Relaxed structures: LiSnBr3

Films of LiSnBr3 with (11-20) faces were cut to different thicknesses. Each has the bulk's composition, and bare surfaces. Indices refer to the conventional cell of the ordered crystal (R3c). The in-plane lattice was held at the bulk's, and all atoms relaxed.

LiSnBr3 (R3c), relaxed in PBEsol:
{"group": "R3c", "cell": {"a": 7.19, "c": 18.961}, "sites": [["Br", "18b", 0.0094, 0.3969, 0.2619], ["Li", "6a", 0, 0, 0.0023], ["Sn", "6a", 0, 0, 0.1931]]}

The (11-20) surface of LiSnBr3 (R3c), 3.6 Å film, relaxed in PBEsol:
10
Lattice="10.4344 0.0002 0 -0.5256 7.5435 0 0 0 15.9207" pbc="T T F"
Br 3.054 5.27 5.404
Br 4.939 1.285 6.807
Li 4.196 3.662 6.912
Br 9.819 5.306 7.166
Sn 2.721 6.822 7.536
Sn 7.938 6.822 8.385
Br 4.601 5.306 8.755
Li 9.413 3.662 9.009
Br 10.156 1.286 9.113
Br 8.271 5.27 10.517

The (11-20) surface of LiSnBr3 (R3c), 7.2 Å film, relaxed in PBEsol:
20
Lattice="10.4344 0.0002 0 -0.5256 7.5435 0 0 0 19.5156" pbc="T T F"
Br 5.335 5.709 6.699
Br 9.35 1.79 6.788
Br 2.067 3.989 6.917
Sn 2.818 6.448 7.597
Sn 8.082 6.945 7.754
Li -0.076 3.597 8.269
Li 5.077 4.02 8.605
Br 0.1 6.262 9.014
Br 3.971 1.829 9.441
Br 7.514 4.099 9.356
Br 3.708 5.6 10.074
Br 7.777 0.328 10.159
Br 0.363 2.491 10.502
Li 5.34 0.248 10.91
Li -0.338 7.369 11.247
Sn 8.345 3.173 11.761
Sn 3.081 2.676 11.919
Br 2.329 0.217 12.599
Br 9.087 5.562 12.728
Br 5.597 1.937 12.817

The (11-20) surface of LiSnBr3 (R3c), 10.8 Å film, relaxed in PBEsol:
30
Lattice="10.4344 0.0002 0 -0.5256 7.5435 0 0 0 23.1105" pbc="T T F"
Br 10.272 0.923 6.667
Br 5.023 6.157 6.689
Br 1.86 4.181 6.931
Sn 2.525 6.64 7.759
Li -0.215 3.111 7.904
Sn 8.137 6.801 8.112
Li 5.073 4.119 8.235
Br 7.684 3.756 8.334
Br 4.184 1.916 9.445
Br -0.101 6.182 9.637
Br 3.806 5.632 10.043
Br 0.38 2.494 10.315
Br 7.714 0.426 10.591
Li 5.132 0.235 11.407
Sn 8.28 3.145 11.391
Li 10.35 0.235 11.703
Sn 3.063 3.145 11.719
Br 2.497 0.426 12.519
Br 5.597 2.494 12.795
Br 9.023 5.632 13.068
Br 5.116 6.182 13.474
Br 9.401 1.916 13.666
Br 2.467 3.756 14.777
Li -0.144 4.118 14.875
Sn 2.92 6.801 14.999
Li 5.002 3.111 15.206
Sn 7.742 6.641 15.351
Br 7.078 4.182 16.18
Br 5.055 0.923 16.444
Br -0.195 6.157 16.421

The (11-20) surface of LiSnBr3 (R3c), 14.4 Å film, relaxed in PBEsol:
40
Lattice="10.4344 0.0002 0 -0.5256 7.5435 0 0 0 26.7054" pbc="T T F"
Br 10.254 0.736 6.62
Br 4.992 6.212 6.674
Br 2.031 4.061 7.114
Li -0.204 2.98 7.776
Sn 2.579 6.586 7.922
Li 5.02 4.059 8.103
Br 7.685 3.72 8.175
Sn 8.064 6.739 8.155
Br 4.34 1.828 9.35
Br -0.195 6.041 9.671
Br 4.044 5.597 10.11
Br 0.282 2.356 10.187
Br 7.643 0.446 10.663
Sn 8.247 3.149 11.289
Sn 3.011 3.054 11.501
Li 5.14 0.268 11.581
Li 10.394 0.147 11.678
Br 2.544 0.383 12.384
Br 5.514 2.735 12.815
Br 9.101 5.65 13.16
Br 9.364 1.878 13.545
Br 5.251 6.506 13.89
Br 2.281 4.154 14.321
Li 10.132 3.919 15.027
Li 4.877 4.04 15.124
Sn 2.748 6.826 15.205
Sn 7.985 6.921 15.417
Br 7.38 4.218 16.042
Br 0.019 6.128 16.519
Br 4.307 1.825 16.595
Br 0.068 2.269 17.034
Br 4.077 5.599 17.355
Br 7.422 7.492 18.53
Li 5.282 0.287 18.603
Sn 8.327 2.967 18.55
Sn 2.842 2.814 18.784
Li -0.467 6.752 18.93
Br 2.294 0.289 19.592
Br 5.255 2.441 20.032
Br 9.991 4.508 20.086
